Relaxed surfaces of N3Ti4Cd5 (P-3m1)

Miller indices refer to the conventional cell with roughly a = 3.0 Å, c = 22.0 Å. A slab's termination, or an adsorbate's site, needn't be the most stable one. Unless it was free, the lattice is the bulk crystal's, which may come from another functional.

A (0001) slab (5 Cd, 3 N and 4 Ti atoms), relaxed in r2SCAN with the first 8 atoms held:
12
Lattice="3.038 0 0 -1.519 2.631 0 0 0 34.2999" pbc="T T F"
Ti 0 0 12.323
N 0 1.754 13.403
Ti 1.519 0.877 14.619
N 0 0 15.852
Ti 0 1.754 17.086
N 1.519 0.877 18.302
Ti 0 0 19.381
Cd 0 1.754 21.782
Cd 0 1.754 7.193
Cd 1.519 0.877 9.904
Cd 1.519 0.877 24.463
Cd 0 0 27.258

A (01-13) slab (25 Cd, 15 N and 20 Ti atoms), relaxed in r2SCAN with the first 24 atoms held:
60
Lattice="3.038 0 0 -1.519 23.5571 0 0 0 26.6755" pbc="T T F"
Ti 1.519 0.307 11.063
N 0 1.763 11.476
Ti 1.519 3.219 11.889
N 0 4.659 12.308
Cd 0 19.439 12.637
Cd 0 13.982 12.715
Cd 1.519 16.722 12.672
Ti 1.519 21.995 12.658
Ti 1.519 5.97 12.772
Cd 0 8.526 12.794
Cd 1.519 11.243 12.759
N 0 23.306 13.123
Ti 0 1.188 13.542
N 1.519 2.645 13.955
Ti 0 4.101 14.368
N 1.519 5.54 14.787
Cd 1.519 20.32 15.115
Ti 0 22.876 15.137
Cd 0 12.124 15.238
Cd 1.519 14.864 15.194
Cd 0 17.603 15.151
Ti 0 6.851 15.251
Cd 1.519 9.407 15.273
N 0 0.63 15.602
Cd 0 17.811 7.195
Cd 0 12.316 7.319
Cd 1.519 15.062 7.255
Cd 1.519 9.573 7.423
N 0 3.191 7.556
Cd 0 6.877 7.624
Ti 1.519 4.249 7.855
Ti 1.519 20.355 7.853
N 0 21.614 8.118
Ti 1.519 23.012 8.737
N 1.519 0.872 9.035
Ti 0 2.29 9.327
N 1.519 3.802 9.842
Cd 1.519 13.1 10.041
Cd 0 15.783 9.99
Cd 1.519 18.438 10.039
Cd 0 10.401 10.132
Cd 1.519 7.695 10.247
Ti 0 21.05 10.195
Ti 0 5.143 10.335
N 1.519 22.426 10.663
Ti 1.519 2.026 15.954
N 0 3.507 16.401
Ti 1.519 5.007 16.807
N 0 6.44 17.24
Ti 0 0.247 17.618
Ti 1.519 7.711 17.755
Cd 1.519 18.506 17.845
Cd -0.001 21.217 17.766
Cd 0 15.763 17.9
Cd 1.519 13.024 17.958
N 1.519 1.5 18.092
Cd 0 10.317 18.108
Ti 0 2.966 18.293
N 1.519 4.341 18.896
Ti 0 5.662 19.111

A (01-13) slab (25 Cd, 15 N and 20 Ti atoms), relaxed in r2SCAN with the first 24 atoms held:
60
Lattice="3.038 0 0 -1.519 23.5571 0 0 0 26.7657" pbc="T T F"
N 0 0 11.147
Ti 1.519 1.456 11.56
N 0 2.896 11.979
Cd 1.519 14.959 12.343
Cd 0 17.676 12.308
Ti 1.519 20.232 12.33
Ti 1.519 4.207 12.444
Cd 1.519 9.48 12.43
Cd 0 12.219 12.387
Cd 0 6.763 12.465
N 0 21.543 12.794
Ti 1.519 22.983 13.213
N 1.519 0.882 13.626
Ti 0 2.338 14.039
N 1.519 3.777 14.458
Cd 0 15.84 14.822
Cd 1.519 18.557 14.787
Ti 0 21.113 14.809
Ti 0 5.088 14.922
Cd 1.519 7.644 14.944
Cd 0 10.361 14.909
Cd 1.519 13.101 14.865
N 1.519 22.425 15.273
Ti 1.519 0.307 15.692
Cd 1.519 13.343 6.918
Cd 0 16.075 6.856
Cd 0 10.623 6.995
Cd 1.519 7.905 7.092
Cd 0 5.24 7.171
Ti 1.519 18.604 7.527
Ti 1.519 2.739 7.698
N 0 19.867 7.799
Ti 1.519 21.253 8.427
N 0 22.698 8.693
Ti 0 0.484 9.141
N 1.519 1.995 9.516
Cd 1.519 11.33 9.729
Cd 0 14.012 9.66
Cd 1.519 16.67 9.701
Cd 0 8.614 9.813
Cd 1.519 5.894 9.899
Ti 0 19.286 9.864
Ti 0 3.345 9.976
N 1.519 20.659 10.347
Ti 0 22.097 10.785
N 0 1.763 16.096
Ti 1.519 3.231 16.476
N 0 4.689 16.943
Ti 1.519 22.031 17.288
Cd -0.001 19.447 17.435
Ti 1.519 5.997 17.539
Cd 1.519 16.751 17.525
Cd 1.519 11.322 17.616
Cd 0 14.034 17.572
Cd 0 8.644 17.69
N 0 23.288 17.773
Ti 0 1.215 18
N 1.519 2.532 18.535
Ti 0 4.028 18.849
N 1.519 5.228 19.212

A (01-12) slab (25 Cd, 15 N and 20 Ti atoms), relaxed in r2SCAN with the first 21 atoms held:
60
Lattice="3.038 0 0 0 22.8107 0 0 0 27.2547" pbc="T T F"
N 0 2.788 11.62
N 1.519 20.63 11.897
Ti 1.519 4.041 12.225
Cd 0 6.579 12.524
Ti 0 22.015 12.47
Cd 1.519 9.284 12.784
N 1.519 0.607 13.039
Cd 0 12.012 13.039
Cd 1.519 14.74 13.293
Ti 0 2.01 13.608
Cd 0 17.445 13.553
Ti 1.519 19.983 13.853
N 1.519 3.395 14.18
N 0 21.236 14.457
Ti 0 4.648 14.785
Ti 1.519 22.622 15.03
Cd 1.519 7.186 15.084
Cd 0 9.891 15.344
N 0 1.214 15.599
Cd 1.519 12.619 15.599
Cd 0 15.347 15.853
Cd 1.519 8.957 7.216
Cd 0 6.424 7.416
Cd 0 11.47 7.471
Ti 0 21.034 7.567
Cd 1.519 13.98 7.717
Cd 0 16.51 7.816
N 1.519 22.316 7.936
Ti 0 0.788 8.695
Ti 1.519 18.883 8.664
N 1.519 2.213 9.061
N 0 20.055 9.346
Ti 0 3.404 9.658
Cd 1.519 5.935 9.921
Ti 1.519 21.411 9.949
Cd 0 8.706 10.071
Cd 1.519 11.43 10.317
N 0 0.032 10.519
Cd 0 14.138 10.555
Cd 1.519 16.81 10.796
Ti 1.519 1.444 11.126
Ti 0 19.375 11.263
Ti 1.519 2.599 16.114
Cd 1.519 18.008 16.189
Ti 0 20.536 16.36
N 0 3.988 16.703
N 1.519 21.809 16.998
Ti 1.519 5.313 17.349
Ti 0 0.439 17.664
Cd 0 7.945 17.869
N 1.519 1.806 18.091
Cd 1.519 10.573 18.15
Cd 0 13.214 18.389
Ti 0 3.161 18.538
Cd 1.519 15.873 18.683
Cd 0 18.532 18.885
Ti 1.519 21.156 18.928
N 1.519 4.452 19.337
N 0 22.178 19.336
Ti 0 5.654 19.668

A (01-11) slab (20 Cd, 12 N and 16 Ti atoms), relaxed in r2SCAN with the first 18 atoms held:
48
Lattice="3.038 0 0 -1.519 22.3509 0 0 0 24.9081" pbc="T T F"
Ti 0 19.156 10.551
Ti 0 1.638 10.861
Cd 1.519 8.959 10.876
N 1.519 20.331 11.295
Cd 0 11.64 11.442
N 1.519 2.949 11.589
Cd 1.519 14.321 12.007
Ti 0 21.642 12.022
Ti 0 4.124 12.333
Cd 0 16.978 12.575
N 0 0.619 12.748
Cd 1.519 6.612 12.921
Ti 1.519 19.466 13.164
Ti 1.519 1.948 13.474
Cd 0 9.269 13.489
N 0 20.641 13.907
Cd 1.519 11.95 14.055
N 0 3.258 14.202
Cd 0 16.626 7.126
N 0 0.242 7.768
Cd 1.519 6.63 7.775
Cd 0 9.183 7.997
Ti 1.519 18.909 8.084
Ti 1.519 1.204 8.35
Cd 1.519 11.656 8.553
N 0 20.034 8.644
N 0 2.744 9.015
Cd 0 14.117 9.122
Ti 1.519 21.343 9.342
Ti 1.519 3.805 9.695
Cd 1.519 16.623 9.904
N 1.519 0.321 10.136
Cd 0 6.306 10.317
Cd 0 14.687 14.603
Ti 1.519 21.958 14.577
Ti 1.519 4.487 14.971
N 1.519 0.919 15.325
Cd 1.519 17.276 15.44
Cd 0 7.003 15.729
Ti 0 19.793 15.771
Ti 0 2.282 16.02
Cd 1.519 9.45 16.374
N 1.519 20.936 16.547
N 1.519 3.473 16.871
Cd 0 11.926 16.906
Ti 0 22.225 16.981
Cd 1.519 14.49 17.167
Ti 0 4.639 17.342

A (11-23) slab (35 Cd, 21 N and 28 Ti atoms), relaxed in r2SCAN with the first 32 atoms held:
84
Lattice="5.2619 0 0 2.631 22.6585 0 0 0 24.8937" pbc="T T F"
Cd 6.139 8.023 10.548
Ti 1.754 0.597 10.574
Cd 3.508 15.933 10.621
N 3.508 1.788 10.819
Ti 5.262 2.846 11.036
Cd 2.631 10.565 11.07
Ti 5.262 18.285 11.104
N 7.016 19.343 11.321
Cd 1.754 5.198 11.519
Cd 4.385 13.108 11.592
Ti 3.508 20.534 11.566
N 5.262 21.742 11.814
Cd 3.508 7.717 12.036
Ti 4.385 0.292 12.062
Cd 6.139 15.627 12.109
N 0.877 1.483 12.306
Ti 2.631 2.541 12.524
Cd 5.262 10.26 12.558
Ti 2.631 17.979 12.592
N 4.385 19.037 12.809
Cd 4.385 4.893 13.007
Cd 1.754 12.803 13.08
Ti 6.139 20.228 13.054
N 2.631 21.436 13.302
Cd 0.877 7.412 13.524
Ti 4.385 22.645 13.55
Cd 3.508 15.322 13.597
N 3.508 1.177 13.794
Ti 5.262 2.235 14.012
Cd 2.631 9.955 14.046
Ti 5.262 17.674 14.08
N 7.016 18.732 14.297
N 0.257 0.002 7.537
Cd 1.295 8.824 7.652
Cd 3.66 16.604 7.668
Ti 1.824 1.074 7.852
N 3.503 2.334 7.925
Cd 2.782 11.344 7.94
Ti 5.059 3.386 8.186
Cd 1.793 5.821 8.279
Cd 4.438 13.769 8.334
Ti 5.463 18.925 8.262
N 7.044 19.923 8.466
Cd 3.854 8.281 8.686
Ti 3.39 21.185 8.653
Cd 6.226 16.178 8.914
N 5.256 22.35 8.893
Ti 4.428 0.813 8.997
N 0.878 2.095 9.317
Cd 5.351 11.005 9.332
Ti 2.651 3.19 9.546
Ti 2.652 18.563 9.62
N 4.402 19.661 9.804
Cd 4.395 5.601 9.9
Cd 1.784 13.486 9.878
Ti 6.126 20.874 10.101
N 2.645 22.031 10.334
Cd 1.735 4.634 14.476
Cd 4.293 12.481 14.545
Ti 3.537 19.902 14.521
N 5.25 21.149 14.771
Ti 7.045 22.282 15.04
Cd 3.479 7.053 15.244
N 0.855 0.86 15.297
Cd 6.077 14.982 15.279
Ti 2.607 1.965 15.497
Ti 2.636 17.319 15.57
Cd 5.16 9.536 15.804
N 4.402 18.427 15.778
Ti 6.208 19.656 15.957
Cd 4.285 4.348 16.182
N 2.674 20.82 16.265
Ti 4.437 22.056 16.345
Cd 6.606 12.274 16.39
N 3.445 0.554 16.665
Cd 0.817 6.76 16.79
Cd 3.444 14.715 16.841
Ti 5.014 1.593 16.859
Ti 5.432 17.263 17.057
Cd 2.466 9.189 17.184
N 7.06 18.231 17.181
Ti 3.404 19.33 17.283
Cd 1.586 3.921 17.433
Cd 3.904 11.722 17.453
